Relaxed structures from a DFT study of the aqueous equilibrium [MoO4]²⁻ + C9H7NO ⇌ [MoO3(C9H6NO)(OH)]²⁻; ligand, in any protonation state: 8-hydroxyquinolinate

They can include metastable forms and fragments. Learned potentials proposed many of the starting structures.

A dissolved species (9 C, 7 H, 1 Mo, 1 N and 5 O atoms, charge -2, singlet), relaxed in B3LYP-D4 in a continuum of water:
23
pbc="F F F"
Mo -0.439 1.677 -2.377
O -1.706 1.315 -0.606
C -1.348 0.441 0.306
C -2.126 0.117 1.423
C -1.678 -0.83 2.371
C -0.458 -1.473 2.247
C 0.37 -1.175 1.134
C 1.643 -1.765 0.907
C 2.376 -1.409 -0.205
C 1.843 -0.459 -1.109
N 0.663 0.105 -0.923
C -0.079 -0.226 0.167
H -3.092 0.611 1.553
H -2.321 -1.055 3.226
H -0.121 -2.202 2.986
H 2.028 -2.495 1.623
H 3.358 -1.843 -0.402
H 2.402 -0.158 -1.999
O 1.054 1.828 -3.285
O -1.524 2.924 -2.976
O 0.422 2.927 -0.916
O -1.144 0.19 -3.026
H -0.124 2.953 -0.118

A dissolved species (9 C, 7 H, 1 Mo, 1 N and 5 O atoms, charge -2, singlet), relaxed in B3LYP-D4 in a continuum of water:
23
pbc="F F F"
Mo -1.683 2.348 2.109
O -1.051 1.167 0.454
C -0.138 0.223 0.363
C 0.6 -0.256 1.453
C 1.564 -1.279 1.307
C 1.825 -1.854 0.08
C 1.111 -1.404 -1.062
C 1.329 -1.946 -2.357
C 0.61 -1.47 -3.43
C -0.336 -0.44 -3.204
N -0.57 0.088 -2.017
C 0.128 -0.366 -0.94
H 0.421 0.169 2.44
H 2.107 -1.616 2.194
H 2.569 -2.646 -0.034
H 2.071 -2.74 -2.48
H 0.754 -1.865 -4.438
H -0.918 -0.045 -4.045
O -2.177 0.87 2.93
O -0.026 2.921 2.265
O -2.797 3.072 0.956
O -2.224 3.558 3.624
H -3.169 3.511 3.83

A dissolved species with 12 outer waters (9 C, 31 H, 1 Mo, 1 N and 17 O atoms, charge -2, singlet), relaxed in B3LYP-D4 in a continuum of water:
59
pbc="F F F"
Mo 0.047 0.455 -0.522
O -0.928 -0.34 1.299
C -0.298 -1.257 2.026
C -0.84 -1.839 3.167
C -0.105 -2.801 3.9
C 1.167 -3.191 3.521
C 1.756 -2.615 2.365
C 3.056 -2.93 1.889
C 3.543 -2.307 0.758
C 2.735 -1.36 0.089
N 1.521 -1.052 0.508
C 1.017 -1.651 1.62
H -1.84 -1.543 3.492
H -0.561 -3.241 4.791
H 1.728 -3.932 4.094
H 3.659 -3.665 2.428
H 4.539 -2.528 0.371
H 3.094 -0.848 -0.805
O 1.357 0.959 -1.558
O -1.264 1.594 -0.732
O 0.936 1.642 1.009
O -0.544 -1.011 -1.339
H 0.294 1.864 1.703
O -3.196 -1.187 -1.795
H -2.209 -1.174 -1.698
H -3.498 -1.049 -0.87
O -1.496 1.843 2.805
H -1.361 0.996 2.31
H -1.37 1.612 3.737
O -3.664 1.136 -3.198
H -4.086 0.861 -4.024
H -3.513 0.293 -2.702
O 0.339 3.117 -4.222
H 0.062 3.459 -3.331
H -0.058 3.729 -4.859
O 2.096 -0.782 -3.56
H 1.777 -1.64 -3.204
H 1.94 -0.152 -2.818
O -0.422 3.993 -1.753
H 0.385 4.09 -1.193
H -0.834 3.17 -1.396
O 1.776 3.924 -0.052
H 1.772 4.585 0.655
H 1.472 3.07 0.384
O -0.141 0.419 -4.852
H 0.623 -0.049 -4.452
H -0.007 1.36 -4.604
O 3.108 1.106 2.476
H 3.117 0.16 2.677
H 2.296 1.243 1.909
O -3.593 -0.681 0.926
H -2.618 -0.598 1.097
H -3.888 -1.418 1.481
O -4.193 1.879 1.958
H -4.127 0.981 1.566
H -3.294 2.01 2.328
O 0.908 -3.028 -2.313
H 0.345 -2.329 -1.883
H 1.481 -3.355 -1.604

A dissolved species with 12 outer waters (9 C, 31 H, 1 Mo, 1 N and 17 O atoms, charge -2, singlet), relaxed in B3LYP-D4 in a continuum of water:
59
pbc="F F F"
Mo -0.157 1.004 -0.473
O -1.456 0.03 0.974
C -0.974 -0.878 1.8
C -1.716 -1.486 2.812
C -1.124 -2.461 3.649
C 0.197 -2.848 3.502
C 0.988 -2.251 2.486
C 2.35 -2.57 2.238
C 3.03 -1.93 1.223
C 2.362 -0.953 0.45
N 1.098 -0.635 0.662
C 0.399 -1.263 1.646
H -2.762 -1.203 2.947
H -1.736 -2.917 4.431
H 0.642 -3.604 4.152
H 2.844 -3.323 2.857
H 4.076 -2.155 1.006
H 2.879 -0.423 -0.35
O 1.339 1.579 -1.18
O -1.419 2.184 -0.877
O 0.362 1.977 1.279
O -0.556 -0.36 -1.537
H -0.33 1.977 1.966
O -0.923 -2.65 -4.68
H -1.602 -2.225 -4.103
H -1.205 -3.574 -4.758
O -1.715 2.269 3.325
H -1.949 1.347 3.513
H -2.303 2.526 2.572
O -3.713 1.194 -2.091
H -3.417 0.351 -2.492
H -2.887 1.59 -1.726
O -4.136 0.321 0.572
H -4.139 0.556 -0.382
H -3.18 0.141 0.758
O -0.735 4.572 -2.018
H -1.575 5.028 -2.173
H -0.994 3.716 -1.599
O 2.647 1.646 2.526
H 1.75 1.757 2.075
H 2.695 2.369 3.167
O 2.693 0.049 -3.058
H 2.237 0.626 -2.403
H 2.164 -0.783 -3.041
O -3.222 2.952 1.109
H -3.747 2.125 1.034
H -2.541 2.821 0.409
O 3.735 2.351 0.024
H 3.492 2.127 0.949
H 2.925 2.107 -0.475
O 1.058 -2.179 -2.711
H 0.482 -2.432 -3.464
H 0.481 -1.569 -2.186
O 5.154 -0.565 -1.988
H 5.395 -1.416 -2.381
H 4.265 -0.357 -2.372
O -2.602 -1.314 -2.903
H -1.844 -1.005 -2.33
H -3.08 -1.96 -2.361
